Relaxed structures from a DFT study of these cases:
- the reaction C2H3O2* + H2 → AcOH + H* at a full inhibitor layer of acetic acid (bound by AcOH + OH* → C2H3O2* + H2O; 5.6 per nm²) on Cu2O(100) with 5.6 bridging OH per nm² (a model of copper's native oxide)
- H2 adsorbed on a full inhibitor layer of acetic acid (bound by AcOH + OH* → C2H3O2* + H2O; 5.6 per nm²) on Cu2O(100) with 5.6 bridging OH per nm² (a model of copper's native oxide)

They can include metastable forms and reference structures, such as a clean host or a free molecule. Learned potentials proposed many of the starting structures, and made any amorphous part.

A slab (C14Cu64H30O46), relaxed in r2SCAN+rVV10 with the first 56 atoms held:
154
Lattice="11.9648 0 0 0 11.9648 0 0 0 27.5" pbc="T T F"
H 2.984 0.804 6.008
H 8.967 0.816 6.012
H 5.975 3.802 6.002
H 11.955 3.81 6.005
H 2.991 6.791 6.003
H 8.97 6.787 6
H 5.982 9.79 6.003
H 11.963 9.783 6.015
O 5.976 2.989 6.521
O 11.957 2.994 6.521
O 2.989 5.976 6.522
O 8.971 5.975 6.521
O 5.98 8.975 6.521
O 11.962 8.967 6.53
O 2.984 11.954 6.526
O 8.966 11.963 6.525
Cu 1.565 0.014 7.71
Cu 4.402 0.014 7.711
Cu 7.549 0.019 7.711
Cu 10.384 0.017 7.71
Cu 1.411 3.013 7.706
Cu 4.558 3.011 7.706
Cu 7.394 3.013 7.707
Cu 10.54 3.014 7.707
Cu 1.57 6.001 7.706
Cu 4.406 5.999 7.708
Cu 7.552 5.999 7.706
Cu 10.388 6.001 7.708
Cu 1.416 8.988 7.714
Cu 4.563 8.997 7.706
Cu 7.397 8.995 7.708
Cu 10.542 8.988 7.713
O 5.975 0.001 8.656
O 2.984 2.989 8.651
O 8.967 2.991 8.653
O 5.98 5.982 8.652
O 11.962 5.983 8.652
O 2.992 8.972 8.655
O 8.968 8.971 8.656
O 11.957 11.963 8.655
Cu 2.983 1.487 9.713
Cu 5.978 1.505 9.71
Cu 8.969 1.488 9.714
Cu 11.959 1.503 9.708
Cu 2.985 4.491 9.708
Cu 5.98 4.481 9.716
Cu 8.97 4.493 9.71
Cu 11.96 4.482 9.714
Cu 2.989 7.469 9.715
Cu 5.978 7.486 9.708
Cu 8.969 7.469 9.718
Cu 11.961 7.485 9.71
Cu 2.986 10.476 9.71
Cu 5.977 10.463 9.717
Cu 8.969 10.476 9.71
Cu 11.958 10.46 9.715
O 0.066 2.992 10.791
O 5.895 2.991 10.789
O 2.925 5.975 10.783
O 9.031 5.967 10.789
O 5.929 8.974 10.793
O 11.942 8.973 10.788
O 2.99 11.963 10.8
O 9.064 11.963 10.789
Cu 7.439 2.896 11.776
Cu 10.504 2.91 11.803
Cu 7.493 6.048 11.796
Cu 4.435 6.089 11.814
Cu 7.443 8.92 11.82
Cu 10.396 8.949 11.809
Cu 4.537 11.907 11.799
Cu 1.525 2.897 11.908
Cu 4.408 2.903 11.882
Cu 10.507 6.015 11.893
Cu 1.46 6.061 11.885
Cu 4.479 9.049 11.919
Cu 1.482 9.054 11.856
Cu 7.62 11.846 11.917
Cu 10.519 11.933 11.918
Cu 1.562 11.954 11.97
O 8.964 2.689 12.772
O 5.967 6.231 12.8
O 8.908 8.909 12.885
O 2.966 9.224 12.939
O 6.047 11.754 12.853
O 2.972 2.734 13.01
O 0.01 6.147 13.001
O 0.039 11.905 13.014
Cu 8.92 4.309 13.644
Cu 5.965 4.568 13.597
Cu 9.202 10.707 13.604
Cu 3.411 0.948 13.761
Cu 6.022 1.408 13.751
Cu 2.959 4.383 13.793
Cu 11.843 4.515 13.816
Cu 8.91 7.357 13.833
Cu 2.965 7.571 13.753
Cu 11.857 7.843 13.77
Cu 11.809 10.201 13.768
Cu 8.868 1.269 13.999
Cu 11.682 1.467 13.952
Cu 5.781 7.627 14.01
Cu 2.507 10.52 14.189
Cu 5.201 10.926 14.265
O 6.014 3.018 14.674
O 2.905 5.976 14.744
O 8.875 5.78 14.796
H 11.711 9.014 14.794
O 11.612 3.026 14.926
O 8.648 10.463 15.451
O 8.485 0.707 15.745
O 3.121 1.181 15.68
O 5.736 8.281 15.729
O 1.887 11.279 15.773
C 5.814 3.38 15.951
C 2.716 6.219 16.049
O 4.804 10.314 15.962
C 8.7 5.447 16.084
C 11.482 3.336 16.227
O 5.596 4.549 16.203
C 8.402 11.47 16.154
C 2.412 0.344 16.297
H 2.596 4.093 16.422
O 8.622 4.278 16.4
O 2.601 7.37 16.427
C 5.193 9.192 16.41
H 5.425 1.388 16.62
O 11.656 4.476 16.597
H 11.479 1.251 16.776
H 7.708 7.183 16.776
H 9.469 7.268 16.871
H 9.978 2.138 17.046
C 5.93 2.292 16.963
C 2.688 5.036 16.963
C 8.609 6.61 17.016
H 6.993 2.075 17.079
C 11.067 2.204 17.111
H 3.633 5.026 17.51
C 7.95 11.267 17.572
H 6.872 11.439 17.612
H 1.861 5.15 17.659
C 2.196 0.554 17.768
H 5.515 2.628 17.911
C 4.971 8.929 17.868
H 8.161 10.252 17.9
H 2.098 1.615 17.993
H 8.568 6.26 18.043
H 3.968 8.503 17.958
H 11.35 2.414 18.14
H 1.337 11.959 18.126
H 8.424 0.03 18.231
H 5.687 8.199 18.24
H 3.088 0.184 18.281
H 5.014 9.852 18.442

A slab (C14Cu64H30O46), relaxed in r2SCAN+rVV10 with the first 56 atoms held:
154
Lattice="11.9648 0 0 0 11.9648 0 0 0 27.5" pbc="T T F"
H 2.984 0.804 6.008
H 8.967 0.816 6.012
H 5.975 3.802 6.002
H 11.955 3.81 6.005
H 2.991 6.791 6.003
H 8.97 6.787 6
H -0.001 9.783 6.015
H 5.982 9.79 6.003
O 5.976 2.989 6.521
O 11.957 2.994 6.521
O 2.989 5.976 6.522
O 8.971 5.975 6.521
O 5.98 8.975 6.521
O 11.962 8.967 6.53
O 2.984 11.954 6.526
O 8.966 11.963 6.525
Cu 1.565 0.014 7.71
Cu 4.402 0.014 7.711
Cu 7.549 0.019 7.712
Cu 10.384 0.017 7.71
Cu 1.411 3.013 7.706
Cu 4.558 3.011 7.706
Cu 7.394 3.013 7.707
Cu 10.54 3.014 7.707
Cu 1.57 6.001 7.706
Cu 4.406 5.999 7.708
Cu 7.552 5.999 7.706
Cu 10.388 6.001 7.708
Cu 1.416 8.988 7.714
Cu 4.563 8.997 7.706
Cu 7.397 8.995 7.708
Cu 10.542 8.988 7.713
O 5.975 0.001 8.656
O 2.984 2.988 8.651
O 8.967 2.99 8.653
O 5.98 5.982 8.652
O 11.962 5.983 8.652
O 2.992 8.972 8.655
O 8.968 8.971 8.656
O 11.957 11.963 8.655
Cu 2.983 1.487 9.714
Cu 5.978 1.505 9.71
Cu 8.969 1.488 9.714
Cu 11.958 1.503 9.708
Cu 2.985 4.491 9.708
Cu 5.98 4.481 9.716
Cu 8.97 4.493 9.71
Cu 11.96 4.482 9.714
Cu 2.989 7.469 9.715
Cu 5.978 7.486 9.708
Cu 8.969 7.469 9.718
Cu 11.961 7.485 9.71
Cu 2.986 10.476 9.71
Cu 5.977 10.464 9.717
Cu 8.969 10.476 9.71
Cu 11.958 10.46 9.715
O 2.923 0.002 10.811
O 0.024 2.993 10.786
O 5.958 2.995 10.783
O 2.959 5.973 10.784
O 9.012 5.973 10.787
O -0.001 8.968 10.784
O 5.988 8.972 10.793
O 9.009 11.96 10.807
Cu 7.478 2.874 11.797
Cu 10.492 2.873 11.838
Cu 4.462 6.105 11.82
Cu 7.497 6.08 11.813
Cu 1.516 9.035 11.833
Cu 10.453 9.066 11.838
Cu 1.492 2.909 11.88
Cu 4.477 2.947 11.862
Cu 10.506 6.033 11.85
Cu 1.492 6.07 11.876
Cu 7.473 9.004 11.868
Cu 4.527 9.078 11.894
Cu 1.451 11.913 11.921
Cu 7.52 11.884 11.885
Cu 10.479 11.929 11.914
Cu 4.43 11.962 11.866
O 8.968 2.693 12.841
O 5.979 6.26 12.824
O 2.99 2.845 12.932
O 0.008 6.161 12.944
O 8.968 9.117 12.922
O 3.009 9.169 12.904
O 5.969 11.885 12.87
O 11.941 11.853 13.03
Cu 9.014 4.357 13.63
Cu 6.067 4.614 13.644
Cu 6.131 1.5 13.797
Cu 0.061 4.529 13.758
Cu 3.027 4.46 13.806
Cu 9.047 7.5 13.804
Cu 3.021 7.564 13.792
Cu 11.922 7.825 13.766
Cu 11.958 10.156 13.798
Cu 11.951 1.474 13.923
Cu 6.252 7.644 14.028
Cu 9.197 1.307 14.052
Cu 8.309 10.337 14.135
Cu 2.636 10.574 14.057
Cu 5.492 10.613 14.117
Cu 3.452 1.592 14.195
O 6.244 3.097 14.742
O 9.1 5.883 14.72
O 3.069 6.007 14.825
H 11.866 8.974 14.827
O 0.076 3.044 14.885
O 2.196 11.333 15.699
O 9.522 0.627 15.755
O 6.499 8.243 15.762
O 5.065 9.964 15.797
O 3.806 0.911 15.885
O 7.99 10.961 15.858
C 6.345 3.447 16.033
C 9.244 5.541 16.01
C 3.231 6.221 16.141
C 0.171 3.372 16.179
O 9.245 4.368 16.323
C 3.036 0.031 16.374
O 6.198 4.607 16.354
C 5.773 9.083 16.367
C 8.812 11.761 16.39
H 3.31 4.081 16.463
O 0.302 4.533 16.505
O 3.318 7.359 16.555
H 0.512 1.317 16.724
H 6.279 1.388 16.661
H 10.328 7.225 16.694
H 8.57 7.384 16.815
C 9.406 6.693 16.945
C 6.702 2.342 16.974
H 7.794 2.28 16.966
C 3.27 5.015 17.026
C 0.069 2.226 17.134
H 10.969 2.028 17.277
H 2.365 5.023 17.633
H 4.145 5.09 17.669
C 3.089 11.741 17.849
C 5.734 9.016 17.861
C 8.979 11.687 17.88
H 6.38 2.6 17.981
H 9.458 6.335 17.97
H 3.164 10.667 18.015
H 0.519 2.496 18.087
H 4.841 8.447 18.132
H 9.78 10.974 18.093
H 6.609 8.497 18.245
H 2.155 0.115 18.302
H 3.924 0.301 18.307
H 9.263 0.687 18.293
H 5.653 10.015 18.285
H 8.068 11.318 18.345
